Relaxed structures from a DFT study of these cases:
- bis(ethylcyclopentadienyl)ruthenium adsorbed on a full inhibitor layer of methanethiol (bound by MeSH → CH3S* + ½ H2; 6.2 per nm²) on bare TiN(100)
- the reaction [CH3S]* + Ru(EtCp)2 → EtCp* + [CH3S]Ru(EtCp) (Ru(EtCp)2 = bis(ethylcyclopentadienyl)ruthenium) at a full inhibitor layer of methanethiol (bound by MeSH → CH3S* + ½ H2; 6.2 per nm²) on bare TiN(100)
- bis(ethylcyclopentadienyl)ruthenium adsorbed on a full inhibitor layer of methanethiol (bound by MeSH → CH3S* + ½ H2; 6.2 per nm²), less one molecule per cell, on bare TiN(100)
- the reaction Ru(EtCp)2 → C14H17Ru* + H* (by C-H scission, on the surface's metal atoms; Ru(EtCp)2 = bis(ethylcyclopentadienyl)ruthenium) at a full inhibitor layer of methanethiol (bound by MeSH → CH3S* + ½ H2; 6.2 per nm²), less one molecule per cell, on bare TiN(100)
- the reaction [CH3S]* + Ru(EtCp)2 → EtCp* + [CH3S]Ru(EtCp) (Ru(EtCp)2 = bis(ethylcyclopentadienyl)ruthenium) at a full inhibitor layer of methanethiol (bound by MeSH → CH3S* + ½ H2; 6.2 per nm²), less one molecule per cell, on bare TiN(100)

They can include metastable forms and reference structures, such as a clean host or a free molecule. Learned potentials proposed many of the starting structures, and made any amorphous part.

A slab (C16H36N80S9Ti80), relaxed in r2SCAN+rVV10 with the first 80 atoms held:
221
Lattice="13.3585 0 0 0 13.3585 0 0 0 30" pbc="T T F"
N 0 0 6
N 6.679 0 6
Ti 4.676 0.668 6
Ti 11.355 0.668 6
N 2.672 1.336 6
N 9.351 1.336 6
Ti 0.668 2.004 6
Ti 7.347 2.004 6
N 5.343 2.672 6
N 12.023 2.672 6
Ti 3.34 3.34 6
Ti 10.019 3.34 6
N 1.336 4.008 6
N 8.015 4.008 6
Ti 6.011 4.676 6
Ti 12.691 4.676 6
N 4.008 5.343 6
N 10.687 5.343 6
Ti 2.004 6.011 6
Ti 8.683 6.011 6
N 0 6.679 6
N 6.679 6.679 6
Ti 4.676 7.347 6
Ti 11.355 7.347 6
N 2.672 8.015 6
N 9.351 8.015 6
Ti 0.668 8.683 6
Ti 7.347 8.683 6
N 5.343 9.351 6
N 12.023 9.351 6
Ti 3.34 10.019 6
Ti 10.019 10.019 6
N 1.336 10.687 6
N 8.015 10.687 6
Ti 6.011 11.355 6
Ti 12.691 11.355 6
N 4.008 12.023 6
N 10.687 12.023 6
Ti 2.004 12.691 6
Ti 8.683 12.691 6
Ti 0 0 8.112
Ti 6.679 0 8.112
N 4.676 0.668 8.112
N 11.355 0.668 8.112
Ti 2.672 1.336 8.112
Ti 9.351 1.336 8.112
N 0.668 2.004 8.112
N 7.347 2.004 8.112
Ti 5.343 2.672 8.112
Ti 12.023 2.672 8.112
N 3.34 3.34 8.112
N 10.019 3.34 8.112
Ti 1.336 4.008 8.112
Ti 8.015 4.008 8.112
N 6.011 4.676 8.112
N 12.691 4.676 8.112
Ti 4.008 5.343 8.112
Ti 10.687 5.343 8.112
N 2.004 6.011 8.112
N 8.683 6.011 8.112
Ti 0 6.679 8.112
Ti 6.679 6.679 8.112
N 4.676 7.347 8.112
N 11.355 7.347 8.112
Ti 2.672 8.015 8.112
Ti 9.351 8.015 8.112
N 0.668 8.683 8.112
N 7.347 8.683 8.112
Ti 5.343 9.351 8.112
Ti 12.023 9.351 8.112
N 3.34 10.019 8.112
N 10.019 10.019 8.112
Ti 1.336 10.687 8.112
Ti 8.015 10.687 8.112
N 6.011 11.355 8.112
N 12.691 11.355 8.112
Ti 4.008 12.023 8.112
Ti 10.687 12.023 8.112
N 2.004 12.691 8.112
N 8.683 12.691 8.112
Ti 11.312 0.633 10.236
Ti 4.644 0.706 10.232
Ti 0.696 1.96 10.226
Ti 7.373 2.01 10.22
Ti 3.329 3.333 10.246
Ti 10.011 3.337 10.236
Ti 5.981 4.676 10.183
Ti 12.7 4.66 10.237
Ti 1.995 6.006 10.233
Ti 8.702 5.985 10.236
N 6.678 6.696 10.237
Ti 11.364 7.316 10.178
Ti 4.634 7.379 10.243
N 9.354 8.017 10.224
Ti 0.723 8.651 10.234
Ti 7.352 8.73 10.19
N 12.027 9.339 10.23
Ti 3.355 10.029 10.234
Ti 9.99 10.07 10.225
Ti 6.03 11.371 10.249
Ti 12.692 11.359 10.197
Ti 8.707 12.68 10.241
N 6.681 0.011 10.264
N 2.67 1.334 10.283
N 9.35 1.337 10.266
N 12.02 2.648 10.256
N 5.345 2.684 10.259
N 1.335 3.988 10.268
N 8.007 4.014 10.252
N 10.696 5.326 10.264
N 3.993 5.357 10.279
N 13.357 6.663 10.26
N 2.677 8.015 10.293
N 5.352 9.368 10.256
N 1.345 10.675 10.274
N 8.014 10.704 10.284
N 4.015 12.039 10.276
N 10.688 12.016 10.283
Ti 2.008 12.692 10.253
N 13.347 13.345 10.258
N 7.34 2.017 12.245
Ti 11.995 2.659 12.241
N 5.995 4.752 12.176
Ti 6.691 6.681 12.214
N 11.323 7.379 12.198
Ti 9.35 7.99 12.196
N 7.402 8.659 12.215
Ti 12.026 9.335 12.191
N 12.689 11.277 12.189
Ti 6.704 0.022 12.27
N 4.715 0.74 12.274
N 0.625 1.931 12.259
N 3.377 3.347 12.332
Ti 8.002 4.037 12.294
N 12.711 4.592 12.309
N 1.934 5.98 12.267
N 4.718 7.394 12.33
N 0.63 8.629 12.326
Ti 5.376 9.387 12.35
N 3.408 10.048 12.28
N 10.051 9.961 12.3
N 6.023 11.427 12.34
N 1.963 12.678 12.336
N 8.675 12.709 12.297
Ti 13.345 13.301 12.347
N 11.306 0.67 12.356
Ti 5.356 2.74 12.37
N 10.021 3.351 12.381
Ti 1.337 3.936 12.363
Ti 10.707 5.349 12.356
Ti 3.994 5.396 12.415
N 8.68 6.024 12.398
Ti 13.32 6.641 12.367
Ti 1.376 10.629 12.39
Ti 3.99 12.094 12.371
Ti 9.339 1.351 12.468
Ti 2.67 1.338 12.714
Ti 2.669 8.011 12.672
Ti 8.017 10.669 12.654
Ti 10.707 12.003 12.657
H 8.481 2.668 14.347
H 6.587 0.829 14.542
S 6.096 3.957 14.547
S 11.921 6.415 14.513
S 6.641 9.491 14.527
S 12.606 12.128 14.506
S 3.773 0.057 14.599
S 1.52 2.613 14.587
S 3.039 6.377 14.561
S 2.247 9.643 14.571
S 9.322 11.462 14.62
C 8.707 1.65 14.671
H 10.418 9.294 14.798
C 7.561 0.828 15.032
H 0.116 8.622 15.126
H 11.623 2.033 15.246
H 5.171 7.325 15.216
H 12.958 4.382 15.344
H 5.725 11.59 15.311
H 1.727 12.361 15.334
H 3.549 3.673 15.355
H 10.62 3.437 15.511
C 10.014 10.038 15.491
C 4.289 6.953 15.735
C 0.949 9.053 15.684
C 9.603 1.603 15.807
C 2.682 3.223 15.835
C 12.722 5.365 15.754
C 5.934 10.617 15.755
C 2.582 12.823 15.826
C 10.84 2.438 15.91
H 12.986 0.529 16.121
H 0.292 5.845 16.068
H 9.223 9.574 16.081
H 5.003 10.185 16.126
H 10.817 10.381 16.143
C 12.405 12.966 16.1
C 6.134 3.225 16.216
C 7.799 0.271 16.263
H 5.565 2.298 16.252
H 3.865 7.76 16.336
H 1.363 8.288 16.343
H 0.59 9.897 16.274
H 11.351 13.18 16.269
H 2.245 0.306 16.431
H 2.177 3.973 16.445
H 4.572 6.118 16.376
H 3.003 2.389 16.46
H 7.161 3.019 16.514
H 3.076 12.085 16.459
H 12.057 5.257 16.61
H 6.644 10.734 16.574
C 9.056 0.751 16.747
H 7.141 12.96 16.798
H 5.693 3.952 16.902
H 12.772 12.295 16.879
C 11.393 2.561 17.324
H 12.355 3.074 17.331
H 9.486 0.493 17.706
H 11.541 1.581 17.781
H 10.7 3.117 17.959

A molecule (C8H12RuS), relaxed in r2SCAN+rVV10:
22
C8H12RuS
C 1.275 2.155 -1.874
S -0.446 2.272 -1.298
H 1.378 2.707 -2.807
H 1.935 2.591 -1.125
H 1.539 1.112 -2.033
Ru -1.49 0.657 -0.27
C -1.195 -1.358 -0.706
C -0.314 -0.933 0.36
C 1.176 -1.001 0.346
C 1.854 0.044 1.223
C -1.166 -0.523 1.457
C -2.527 -0.732 1.079
C -2.552 -1.229 -0.252
H -0.881 -1.73 -1.67
H 1.48 -2.005 0.669
H 1.516 -0.903 -0.689
H 1.518 1.045 0.948
H 2.938 -0.004 1.116
H 1.62 -0.111 2.277
H -0.831 -0.133 2.405
H -3.391 -0.48 1.675
H -3.436 -1.444 -0.832
